Relaxed surfaces of OsZnNi6 (Fm-3m)

Miller indices refer to the conventional cell with roughly a = 7.1 Å. A slab's termination, or an adsorbate's site, needn't be the most stable one. Unless it was free, the lattice is the bulk crystal's, which may come from another functional.

A (111) slab (18 Ni, 3 Os and 3 Zn atoms, net moment 14.3 μB), relaxed in r2SCAN with the first 8 atoms held:
24
Lattice="5.0236 0 0 -2.5118 4.3506 0 0 0 24.6344" pbc="T T F"
Zn 0 0 11.292
Ni 2.512 0 11.292
Ni -1.256 2.175 11.292
Ni 1.256 2.175 11.292
Ni 0 1.45 13.343
Os 2.512 1.45 13.343
Ni -1.256 3.625 13.343
Ni 1.256 3.625 13.343
Zn 2.512 1.45 7.044
Ni 0 1.439 7.237
Ni -1.265 3.631 7.237
Ni 1.265 3.631 7.237
Ni 1.266 0.731 9.237
Ni 3.758 0.731 9.237
Os 0 2.9 9.214
Ni 2.512 2.889 9.237
Ni 1.26 0.727 15.406
Ni 3.764 0.727 15.406
Zn 0 2.9 15.405
Ni 2.512 2.896 15.406
Os 0 0 17.425
Ni 2.512 0.004 17.444
Ni 1.26 2.173 17.444
Ni 3.764 2.173 17.444

A (331) slab (42 Ni, 7 Os and 7 Zn atoms, net moment 33.5 μB), relaxed in r2SCAN with the first 24 atoms held:
56
Lattice="5.0236 0 0 2.5118 10.9487 0 0 0 24.9742" pbc="T T F"
Zn 2.512 0.576 10.45
Ni 5.024 0.576 10.45
Ni 3.768 6.051 10.45
Ni 6.28 6.051 10.45
Ni 1.256 2.593 11.265
Ni 3.768 2.593 11.265
Ni 2.512 8.067 11.265
Os 5.024 8.067 11.265
Ni 2.512 4.61 12.08
Zn 5.024 4.61 12.08
Ni 3.768 10.084 12.08
Ni 6.28 10.084 12.08
Ni 2.512 1.152 12.895
Os 5.024 1.152 12.895
Ni 3.768 6.627 12.895
Ni 6.28 6.627 12.895
Ni 1.256 3.169 13.71
Ni 3.768 3.169 13.71
Zn 2.512 8.644 13.71
Ni 5.024 8.644 13.71
Os 2.512 5.186 14.524
Ni 5.024 5.186 14.524
Ni 3.768 10.661 14.524
Ni 6.28 10.661 14.524
Zn 5.024 3.448 7.196
Ni 2.512 3.475 7.288
Ni 3.79 8.996 7.305
Ni 6.257 8.996 7.305
Ni 2.512 0.026 7.98
Ni 3.8 5.449 8.036
Ni 6.247 5.449 8.036
Os 2.512 10.941 8.04
Zn 2.512 7.428 8.707
Ni 1.244 2.001 8.792
Ni 3.779 2.001 8.792
Ni 5.024 7.477 8.807
Os 2.512 4.044 9.597
Ni 3.756 9.494 9.643
Ni 6.291 9.494 9.643
Ni 5.024 4.017 9.655
Zn 2.512 1.734 15.311
Ni 5.024 1.73 15.347
Ni 3.783 7.198 15.336
Ni 6.264 7.198 15.336
Ni 1.257 3.775 16.194
Ni 3.767 3.775 16.194
Os 5.024 9.25 16.203
Ni 2.512 9.274 16.205
Ni 2.512 5.785 16.923
Ni 1.256 0.307 16.971
Ni 3.768 0.307 16.971
Zn 5.024 5.672 17.166
Ni 3.764 7.749 17.644
Ni 6.283 7.749 17.644
Ni 2.512 2.288 17.676
Os 5.024 2.305 17.712

A (110) slab (30 Ni, 5 Os and 5 Zn atoms, net moment 24 μB), relaxed in r2SCAN:
40
Lattice="5.0236 0 0 0 7.1045 0 0 0 26.939" pbc="T T F"
Ni 1.253 1.754 7.354
Ni 3.77 1.754 7.354
Zn 0 3.715 8.245
Ni 2.512 7.061 8.43
Ni 2.512 3.52 8.485
Os 0 7.093 8.481
Ni 1.238 1.786 9.703
Ni 3.785 1.786 9.703
Ni 1.253 5.308 9.654
Ni 3.771 5.308 9.654
Ni 0 3.557 10.926
Zn 2.512 7.09 10.941
Os 2.512 3.561 10.961
Ni 0 7.092 10.957
Ni 1.259 1.776 12.209
Ni 3.764 1.776 12.209
Ni 1.253 5.328 12.211
Ni 3.771 5.328 12.211
Os 0 0.004 13.47
Ni 2.512 0.008 13.47
Zn 0 3.548 13.47
Ni 2.512 3.55 13.47
Ni 1.259 1.776 14.731
Ni 3.764 1.776 14.731
Ni 1.253 5.328 14.728
Ni 3.771 5.328 14.728
Ni 0 3.557 16.013
Os 2.512 3.561 15.978
Ni 0 7.092 15.982
Zn 2.512 7.09 15.998
Ni 1.238 1.786 17.236
Ni 3.785 1.786 17.236
Ni 1.253 5.308 17.285
Ni 3.771 5.308 17.285
Ni 2.512 3.52 18.454
Os 0 7.093 18.458
Ni 2.512 7.061 18.509
Zn 0 3.715 18.694
Ni 1.253 1.754 19.585
Ni 3.77 1.754 19.585

A (100) slab (18 Ni, 3 Os and 3 Zn atoms, net moment 14.7 μB), relaxed in r2SCAN with the first 8 atoms held:
24
Lattice="5.0236 0 0 0 5.0236 0 0 0 23.2606" pbc="T T F"
Ni 1.256 1.256 10.742
Ni 3.768 1.256 10.742
Ni 1.256 3.768 10.742
Ni 3.768 3.768 10.742
Zn 0 0 12.518
Ni 2.512 0 12.518
Ni 0 2.512 12.518
Os 2.512 2.512 12.518
Ni 1.276 1.276 7.249
Ni 3.747 1.276 7.249
Ni 1.276 3.747 7.249
Ni 3.747 3.747 7.249
Os 0 0 8.888
Ni 2.512 0 8.966
Ni 0 2.512 8.966
Zn 2.512 2.512 8.986
Ni 1.263 1.263 14.315
Ni 3.76 1.263 14.315
Ni 1.263 3.76 14.315
Ni 3.76 3.76 14.315
Ni 2.512 0 15.978
Ni 0 2.512 15.978
Os 0 0 16.074
Zn 2.512 2.512 16.201
